Relaxed surfaces of Sc2AuAl3 (Pmm2)

Miller indices refer to the conventional cell with roughly a = 3.2 Å, b = 4.5 Å, c = 7.7 Å. A slab's termination, or an adsorbate's site, needn't be the most stable one. Unless it was free, the lattice is the bulk crystal's, which may come from another functional.

A (111) slab (9 Al, 3 Au and 6 Sc atoms), relaxed in RPBE with the first 10 atoms held:
18
Lattice="5.5663 0 0 1.9132 8.2349 0 0 0 20.7501" pbc="T T F"
Al 2.486 1.09 6.345
Al 6.285 5.18 6.357
Sc 5.441 2.411 6.672
Sc 3.666 6.467 6.684
Au 2.669 3.589 7.005
Al 6.376 7.715 7.041
Al 0.783 0.326 8.715
Al 4.523 4.409 8.704
Sc 3.566 1.509 9.116
Sc 1.74 5.689 9.137
Au 0.802 2.781 9.571
Al 4.506 6.876 9.599
Al 2.634 3.648 11.203
Al 6.41 7.67 11.212
Sc 1.631 0.683 11.636
Sc 5.352 4.758 11.594
Au 4.412 1.915 11.847
Al 2.795 6.127 12.006

A (111) slab with H added as an adsorbate (9 Al, 3 Au, 1 H and 6 Sc atoms), relaxed in RPBE with the first 10 atoms held:
19
Lattice="5.5663 0 0 1.9132 8.2349 0 0 0 20.7501" pbc="T T F"
Al 2.486 1.09 6.345
Al 6.285 5.18 6.357
Sc 5.441 2.411 6.672
Sc 3.666 6.467 6.684
Au 2.669 3.589 7.005
Al 6.376 7.715 7.041
Al 0.783 0.326 8.715
Al 4.523 4.409 8.704
Sc 3.566 1.509 9.116
Sc 1.74 5.689 9.137
Au 0.851 2.803 9.479
Al 4.514 6.88 9.602
Al 2.722 3.666 11.124
Al 6.412 7.641 11.246
Sc 1.599 0.79 11.641
Sc 5.426 4.642 11.615
Au 4.358 1.869 11.943
Al 2.878 6.143 11.986
H 5.891 2.49 12.664

A (111) slab with H added as an adsorbate (9 Al, 3 Au, 1 H and 6 Sc atoms), relaxed in RPBE with the first 10 atoms held:
19
Lattice="5.5663 0 0 1.9132 8.2349 0 0 0 20.7501" pbc="T T F"
Al 2.786 6.123 6.26
Au 4.406 1.914 6.413
Sc 1.623 0.674 6.627
Sc 5.338 4.759 6.666
Al 6.392 7.663 7.039
Al 2.615 3.64 7.054
Au 0.783 2.777 8.704
Al 4.523 6.881 8.708
Sc 3.566 1.509 9.134
Sc 1.74 5.689 9.113
Al 0.807 0.323 9.536
Al 4.526 4.409 9.631
Al 6.414 7.763 11.174
Au 2.683 3.554 11.307
Sc 5.473 2.353 11.553
Sc 3.748 6.476 11.628
Al 6.377 5.208 11.859
Al 2.513 1.064 11.955
H 5.1 5.482 12.945

A (102) slab (9 Al, 3 Au and 6 Sc atoms), relaxed in RPBE with the first 10 atoms held:
18
Lattice="4.5093 0 0 0 10.1697 0 0 0 20.7555" pbc="T T F"
Al 2.255 9.905 6.301
Au 0 4.935 6.404
Sc 2.255 3.011 6.628
Sc 0 8.069 6.673
Al 2.255 5.968 7.043
Al 0 0.867 7.077
Au 0 2.92 8.712
Al 2.255 7.994 8.703
Sc 2.255 0.845 9.103
Sc 0 5.981 9.146
Al 2.255 3.925 9.541
Al 0 9.004 9.618
Al 2.255 5.996 11.19
Au 0 0.878 11.263
Sc 0 3.87 11.597
Sc 2.255 8.984 11.595
Al 2.255 2.013 11.876
Al 0 7.113 11.96

A (102) slab with H added as an adsorbate (18 Al, 6 Au, 1 H and 12 Sc atoms), relaxed in RPBE with the first 20 atoms held:
37
Lattice="9.0187 0 0 0 10.1697 0 0 0 20.7555" pbc="T T F"
Al 0 7.11 6.315
Al 4.509 7.11 6.315
Al 2.255 1.993 6.381
Al 6.764 1.993 6.381
Sc 0 3.85 6.667
Sc 4.509 3.85 6.667
Sc 2.255 8.975 6.683
Sc 6.764 8.975 6.683
Au 0 0.853 7.001
Au 4.509 0.853 7.001
Al 2.255 5.98 7.077
Al 6.764 5.98 7.077
Al 2.255 3.898 8.726
Al 6.764 3.898 8.726
Al 0 9.01 8.703
Al 4.509 9.01 8.703
Sc 0 5.981 9.11
Sc 4.509 5.981 9.11
Sc 2.255 0.845 9.152
Sc 6.764 0.845 9.152
Au 4.509 2.837 9.467
Au 0 2.865 9.527
Al 2.253 8.004 9.573
Al 6.766 8.004 9.573
Al 4.509 0.79 11.139
Al 0 0.899 11.23
Al 2.227 5.943 11.188
Al 6.792 5.943 11.188
Sc 2.363 3.009 11.631
Sc 6.656 3.009 11.631
Sc 4.509 8.031 11.603
Sc 0 8.07 11.593
Au 0 4.848 11.84
Au 4.509 5.061 11.943
Al 2.251 9.89 11.972
Al 6.767 9.89 11.972
H 4.509 3.43 12.682

A (102) slab with H added as an adsorbate (18 Al, 6 Au, 1 H and 12 Sc atoms), relaxed in RPBE with the first 20 atoms held:
37
Lattice="9.0187 0 0 0 10.1697 0 0 0 20.7555" pbc="T T F"
Al 2.255 9.905 6.301
Al 6.764 9.905 6.301
Au 0 4.935 6.404
Au 4.509 4.935 6.404
Sc 2.255 3.011 6.628
Sc 6.764 3.011 6.628
Sc 0 8.069 6.673
Sc 4.509 8.069 6.673
Al 2.255 5.968 7.043
Al 6.764 5.968 7.043
Al 0 0.867 7.077
Al 4.509 0.867 7.077
Au 0 2.92 8.712
Au 4.509 2.92 8.712
Al 2.255 7.994 8.703
Al 6.764 7.994 8.703
Sc 2.255 0.845 9.103
Sc 6.764 0.845 9.103
Sc 0 5.981 9.146
Sc 4.509 5.981 9.146
Al 0 9.084 9.509
Al 2.25 3.915 9.554
Al 6.769 3.915 9.554
Al 4.509 9.014 9.65
Al 2.282 6.057 11.076
Al 6.736 6.057 11.076
Au 0 0.905 11.23
Au 4.509 0.864 11.303
Sc 4.509 3.882 11.58
Sc 2.179 8.965 11.577
Sc 6.839 8.965 11.577
Sc 0 3.948 11.698
Al 2.257 2.007 11.867
Al 6.762 2.007 11.867
Al 4.509 7.162 11.986
Al 0 6.903 12.178
H 0 5.44 13.124

A (102) slab with H added as an adsorbate (18 Al, 6 Au, 1 H and 12 Sc atoms), relaxed in RPBE with the first 20 atoms held:
37
Lattice="9.0187 0 0 0 10.1697 0 0 0 20.7555" pbc="T T F"
Al 2.255 9.905 6.301
Al 6.764 9.905 6.301
Au 0 4.935 6.404
Au 4.509 4.935 6.404
Sc 2.255 3.011 6.628
Sc 6.764 3.011 6.628
Sc 0 8.069 6.673
Sc 4.509 8.069 6.673
Al 2.255 5.968 7.043
Al 6.764 5.968 7.043
Al 0 0.867 7.077
Al 4.509 0.867 7.077
Au 0 2.92 8.712
Au 4.509 2.92 8.712
Al 2.255 7.994 8.703
Al 6.764 7.994 8.703
Sc 2.255 0.845 9.103
Sc 6.764 0.845 9.103
Sc 0 5.981 9.146
Sc 4.509 5.981 9.146
Al 2.255 3.902 9.502
Al 6.764 3.916 9.553
Al 4.511 8.998 9.641
Al 9.017 8.998 9.641
Al 2.255 6.036 11.113
Al 6.764 5.946 11.234
Au 4.542 0.867 11.29
Au 8.986 0.867 11.29
Sc 0.128 3.851 11.617
Sc 4.381 3.851 11.617
Sc 2.255 8.925 11.62
Sc 6.764 8.963 11.607
Al 2.255 1.839 11.864
Al 6.764 2.066 11.863
Al 4.513 7.087 11.984
Al 9.015 7.087 11.984
H 2.255 3.391 12.666

A (102) slab with H added as an adsorbate (18 Al, 6 Au, 1 H and 12 Sc atoms), relaxed in RPBE with the first 20 atoms held:
37
Lattice="9.0187 0 0 0 10.1697 0 0 0 20.7555" pbc="T T F"
Al 2.255 9.905 6.301
Al 6.764 9.905 6.301
Au 0 4.935 6.404
Au 4.509 4.935 6.404
Sc 2.255 3.011 6.628
Sc 6.764 3.011 6.628
Sc 0 8.069 6.673
Sc 4.509 8.069 6.673
Al 2.255 5.968 7.043
Al 6.764 5.968 7.043
Al 0 0.867 7.077
Al 4.509 0.867 7.077
Au 0 2.92 8.712
Au 4.509 2.92 8.712
Al 2.255 7.994 8.703
Al 6.764 7.994 8.703
Sc 2.255 0.845 9.103
Sc 6.764 0.845 9.103
Sc 0 5.981 9.146
Sc 4.509 5.981 9.146
Al 2.255 3.923 9.495
Al 6.764 3.922 9.535
Al 4.512 9.005 9.631
Al 9.016 9.005 9.631
Al 6.764 6.01 11.141
Al 2.255 5.932 11.234
Au 0.001 0.898 11.252
Au 4.509 0.898 11.252
Sc 0.006 3.906 11.598
Sc 4.503 3.906 11.598
Sc 2.255 9.004 11.559
Sc 6.764 8.971 11.6
Al 2.255 2.044 11.857
Al 6.764 2.024 11.869
Al 0.009 7.105 11.973
Al 4.5 7.105 11.973
H 2.255 7.344 12.59

A (013) slab (15 Al, 5 Au and 10 Sc atoms), relaxed in r2SCAN+rVV10 with the first 6 atoms held:
30
Lattice="3.2101 0 0 0 15.3802 0 0 0 23.8116" pbc="T T F"
Sc 0 0.015 11.924
Al 1.605 2.6 11.887
Au 1.605 5.15 11.91
Sc 0 7.726 11.888
Al 1.605 10.269 11.923
Al 1.605 12.845 11.902
Al 1.605 2.491 7.337
Al 1.605 5.212 7.308
Al 1.605 10.244 7.302
Sc 0 7.707 7.541
Sc 0 15.358 7.538
Au 1.605 12.844 7.578
Sc 0 3.86 9.597
Au 1.605 1.346 9.687
Al 1.605 6.394 9.682
Al 1.605 9.014 9.656
Sc 0 11.546 9.656
Al 1.605 14.18 9.713
Al 1.605 1.35 14.139
Al 1.605 6.407 14.115
Au 1.605 9.002 14.14
Al 1.605 14.159 14.107
Sc 0 3.871 14.203
Sc 0 11.556 14.15
Sc 0 7.705 16.246
Au 1.605 12.781 16.218
Sc 0 15.377 16.25
Al 1.605 2.497 16.489
Al 1.605 5.23 16.47
Al 1.605 10.225 16.526

A (010) slab (12 Al, 4 Au and 8 Sc atoms), relaxed in r2SCAN+rVV10 with the first 12 atoms held:
24
Lattice="3.2101 0 0 0 7.6832 0 0 0 30.4442" pbc="T T F"
Sc 0 0.011 11.891
Au 1.605 2.589 11.891
Al 1.605 5.135 11.891
Al 1.605 1.335 14.112
Sc 0 3.895 14.112
Al 1.605 6.44 14.112
Sc 0 0.011 16.332
Au 1.605 2.589 16.332
Al 1.605 5.135 16.332
Al 1.605 1.335 18.553
Sc 0 3.895 18.553
Al 1.605 6.44 18.553
Al 1.605 5.266 7.275
Sc 0 0.09 7.581
Au 1.605 2.674 7.59
Sc 0 3.92 9.637
Al 1.605 6.413 9.649
Al 1.605 1.297 9.724
Sc 0 0.017 20.801
Au 1.605 2.579 20.776
Al 1.605 5.165 20.773
Sc 0 3.863 22.894
Al 1.605 1.366 23.125
Al 1.605 6.367 23.102

A (121) slab (18 Al, 6 Au and 12 Sc atoms), relaxed in r2SCAN+rVV10 with the first 14 atoms held:
36
Lattice="7.8067 0 0 2.64 7.8972 0 0 0 25.2703" pbc="T T F"
Au 6.373 3.478 10.713
Al 2.47 4.698 11.003
Sc 1.15 1.996 11.3
Al 2.47 7.206 11.6
Al 3.733 0.579 11.901
Sc 5.053 5.775 12.198
Au 3.733 3.055 12.49
Al 7.637 4.276 12.78
Sc 6.317 1.574 13.077
Al 7.637 6.784 13.376
Al 1.093 0.156 13.678
Sc 2.413 5.352 13.975
Au 1.093 2.633 14.267
Al 4.996 3.854 14.557
Al 7.474 5.544 7.69
Sc 6.531 2.81 7.876
Al 4.948 0.215 8.082
Al 1.073 1.339 8.413
Sc 2.475 6.584 8.676
Au 9.034 3.873 8.913
Al 5.096 5.059 9.059
Sc 3.778 2.45 9.528
Al 5.241 7.591 9.661
Al 6.373 0.979 10.13
Sc 7.734 6.201 10.517
Sc 3.65 1.13 14.827
Al 4.953 6.367 15.19
Al 8.781 7.633 15.624
Sc 7.534 4.888 15.708
Au 6.316 2.272 16.086
Al 2.413 3.542 16.281
Sc 0.925 0.817 16.617
Al 2.566 6.027 16.907
Al 6.419 7.015 17.274
Sc 4.914 4.375 17.39
Au 3.538 1.637 17.487

A (011) slab (12 Al, 4 Au and 8 Sc atoms), relaxed in r2SCAN+rVV10 with the first 10 atoms held:
24
Lattice="3.2101 0 0 0 8.8744 0 0 0 30.2846" pbc="T T F"
Sc 0 0.054 12.569
Sc 0 4.455 12.59
Al 1.605 6.712 13.85
Al 1.605 2.239 13.871
Au 1.605 0.035 15.145
Al 1.605 4.48 15.14
Sc 0 2.277 16.414
Sc 0 6.678 16.435
Al 1.605 0.06 17.695
Al 1.605 4.462 17.716
Al 1.605 0.04 7.476
Sc 0 2.181 8.8
Sc 0 6.776 8.793
Al 1.605 4.475 9.855
Al 1.605 0.021 10.059
Al 1.605 2.291 11.29
Au 1.605 6.646 11.303
Au 1.605 2.269 19.042
Al 1.605 6.697 19.018
Sc 0 0.04 20.218
Sc 0 4.48 20.248
Al 1.605 2.017 21.705
Al 1.605 6.907 21.655
Au 1.605 4.446 22.468

A (115) slab (24 Al, 8 Au and 16 Sc atoms), relaxed in r2SCAN+rVV10 with the first 20 atoms held:
48
Lattice="5.4799 0 0 -1.5573 15.1079 0 0 0 24.6237" pbc="T T F"
Sc 1.88 6.142 10.339
Sc 3.842 13.674 10.303
Al 2.74 3.229 10.523
Al -0.779 10.804 10.558
Al 4.62 6.78 11.419
Au 1.102 14.338 11.427
Sc 1.961 11.434 11.626
Sc 0 3.902 11.662
Al 0.859 0.988 11.846
Al 2.821 8.563 11.881
Al 2.74 4.54 12.742
Au -0.779 12.098 12.75
Sc 0.081 9.194 12.949
Sc 3.599 1.661 12.985
Al 0.94 6.323 13.204
Al 2.902 13.856 13.169
Al 0.859 2.299 14.065
Au 2.821 9.858 14.073
Sc 3.68 6.954 14.272
Sc 0.162 14.529 14.308
Al -0.939 13.263 7.493
Au 2.665 5.943 7.776
Al 0.8 7.699 7.81
Sc 0.223 10.623 7.783
Al 4.306 0.034 7.914
Sc 3.833 3.079 7.854
Al 2.961 11.226 8.618
Au 1.044 3.616 8.67
Sc 1.685 0.836 8.92
Al 4.819 5.542 9.038
Sc 3.716 8.401 8.981
Al 1.166 13.12 9.109
Au 4.539 1.451 10.107
Al 1.004 8.996 10.096
Al 4.558 4.07 14.482
Al 1.045 11.668 14.486
Au 0.918 7.617 15.46
Al 2.828 15.096 15.512
Sc 1.835 4.75 15.633
Sc 3.837 12.288 15.647
Al 2.578 1.882 15.98
Al -0.926 9.41 15.986
Au 4.555 5.401 16.588
Al 1.245 13.026 16.734
Sc -0.176 2.516 16.842
Sc 1.796 10.021 16.774
Al 2.997 7.366 17.066
Al -0.547 14.936 17.101

A (124) slab (24 Al, 8 Au and 16 Sc atoms), relaxed in r2SCAN+rVV10 with the first 20 atoms held:
48
Lattice="7.8067 0 0 2.7535 10.6016 0 0 0 24.6235" pbc="T T F"
Sc 7.693 1.785 10.347
Sc 9.07 7.055 10.318
Al 5.11 3.323 10.55
Au 6.487 8.631 10.556
Al 1.207 4.269 11.449
Al 2.583 9.54 11.421
Sc 6.43 5.797 11.642
Sc 5.053 0.527 11.671
Al 2.47 2.065 11.873
Au 3.847 7.372 11.879
Al 7.75 8.281 12.744
Al 6.373 3.011 12.773
Sc 3.79 4.539 12.965
Sc 5.167 9.87 12.994
Al 7.637 0.807 13.197
Au 9.013 6.114 13.203
Al 3.733 1.752 14.096
Al 5.11 7.023 14.068
Sc 1.15 3.28 14.289
Sc 2.527 8.611 14.318
Al 7.53 2.552 7.499
Al 8.827 7.871 7.578
Sc 5.206 4.344 7.789
Al 2.434 5.654 7.877
Sc 6.54 9.7 7.851
Au 1.216 0.524 8.02
Al 5.177 1.55 8.62
Al 6.413 6.853 8.663
Sc 3.809 8.308 8.924
Sc 2.538 2.955 8.989
Al 7.866 4.665 9.065
Au 9.125 9.903 9.183
Al 3.852 5.55 10.093
Al 2.395 0.134 10.186
Au 6.411 4.869 14.506
Al 7.749 10.156 14.532
Al 2.395 5.744 15.496
Al 0.947 0.318 15.594
Sc 7.708 7.408 15.632
Sc 6.283 2.115 15.658
Au 3.763 3.527 15.921
Al 5.184 8.806 16.016
Sc 3.6 0.818 16.83
Al 7.81 4.808 16.78
Sc 4.994 5.893 16.798
Al 9.088 9.986 16.767
Au 1.067 2.514 16.861
Al 2.76 7.815 17.111

A (014) slab (36 Al, 12 Au and 24 Sc atoms), relaxed in r2SCAN+rVV10 with the first 26 atoms held:
72
Lattice="3.2101 0 0 0 38.7102 0 0 0 25.4778" pbc="T T F"
Au 1.605 6.131 10.976
Au 1.605 25.486 10.976
Al 1.605 3.594 11.246
Al 1.605 22.949 11.246
Sc 0 1.031 11.579
Sc 0 20.386 11.579
Al 1.605 17.85 11.849
Al 1.605 37.205 11.849
Al 1.605 15.294 12.166
Al 1.605 34.649 12.166
Sc 0 12.763 12.422
Sc 0 32.118 12.422
Au 1.605 10.207 12.739
Au 1.605 29.562 12.739
Al 1.605 7.671 13.009
Al 1.605 27.026 13.009
Sc 0 5.107 13.342
Sc 0 24.462 13.342
Al 1.605 2.571 13.612
Al 1.605 21.926 13.612
Al 1.605 0.015 13.929
Al 1.605 19.37 13.929
Sc 0 16.84 14.185
Sc 0 36.195 14.185
Au 1.605 14.283 14.502
Au 1.605 33.638 14.502
Al 1.605 33.869 7.504
Al 1.605 14.76 7.716
Au 1.605 36.388 7.736
Sc 0 12.272 8.11
Sc 0 31.494 8.126
Al 1.605 9.748 8.163
Al 1.605 29.022 8.175
Al 1.605 7.055 8.52
Al 1.605 26.344 8.519
Sc 0 4.583 8.948
Sc 0 23.872 8.969
Au 1.605 2.163 9.23
Au 1.605 21.391 9.287
Al 1.605 18.808 9.355
Al 1.605 38.324 9.406
Sc 0 16.301 9.783
Sc 0 35.627 9.837
Al 1.605 13.762 10.098
Al 1.605 33.102 10.061
Al 1.605 11.172 10.393
Al 1.605 30.502 10.393
Sc 0 8.645 10.593
Sc 0 27.976 10.592
Al 1.605 11.698 14.785
Al 1.605 31.058 14.781
Sc 0 9.173 15.178
Sc 0 28.524 15.171
Al 1.605 6.66 15.387
Al 1.605 25.982 15.355
Al 1.605 4.102 15.638
Al 1.605 23.359 15.814
Sc 0 20.833 15.895
Sc 0 1.511 16.005
Au 1.605 18.27 16.18
Au 1.605 37.649 16.18
Al 1.605 15.77 16.728
Sc 0 32.604 16.744
Al 1.605 35.141 16.722
Sc 0 13.23 16.752
Al 1.605 30.172 17.248
Al 1.605 10.792 17.256
Al 1.605 27.472 17.548
Sc 0 5.572 17.624
Al 1.605 8.074 17.588
Sc 0 25.064 17.55
Au 1.605 3.065 17.94

A (221) slab (24 Al, 8 Au and 16 Sc atoms), relaxed in r2SCAN+rVV10 with the first 18 atoms held:
48
Lattice="5.4799 0 0 1.8805 15.585 0 0 0 24.9428" pbc="T T F"
Al 6.339 13.4 10.65
Sc 3.599 14.705 10.87
Al 4.459 0.357 11.08
Al 2.659 9.436 11.298
Sc 5.399 10.659 11.505
Au 2.659 11.946 11.723
Al 4.459 5.391 11.932
Sc 1.719 6.696 12.153
Al 4.459 7.933 12.362
Al 0.779 1.427 12.58
Sc 3.519 2.65 12.787
Au 0.779 3.937 13.005
Al 4.459 12.966 13.215
Sc 7.199 14.271 13.436
Al 4.459 15.508 13.645
Al 6.259 9.002 13.863
Sc 3.519 10.225 14.07
Au 6.259 11.512 14.288
Al 4.289 2.151 7.548
Sc 1.776 3.543 7.746
Au 4.547 4.614 8.084
Al 2.602 13.779 8.238
Sc 5.486 15.037 8.341
Al 0.81 0.77 8.485
Al 4.331 9.831 8.862
Sc 1.748 11.161 8.962
Au 4.489 12.34 9.173
Al 0.81 5.852 9.437
Sc 3.636 7.088 9.545
Al 6.315 8.403 9.77
Al 2.653 1.835 10.004
Sc 5.429 3.056 10.264
Au 2.646 4.379 10.408
Al 2.54 4.945 14.518
Sc 5.241 6.269 14.649
Al 2.564 7.499 14.959
Al 4.447 0.998 15.116
Sc 1.635 2.231 15.387
Au 4.414 3.496 15.567
Al 2.566 12.607 15.781
Sc 5.279 13.777 15.963
Al 2.745 15.138 16.124
Al 4.442 8.519 16.439
Sc 1.594 9.834 16.617
Au 4.361 11.04 16.597
Al 0.86 4.578 16.887
Sc 3.487 5.735 17.16
Al 0.918 7.095 17.366
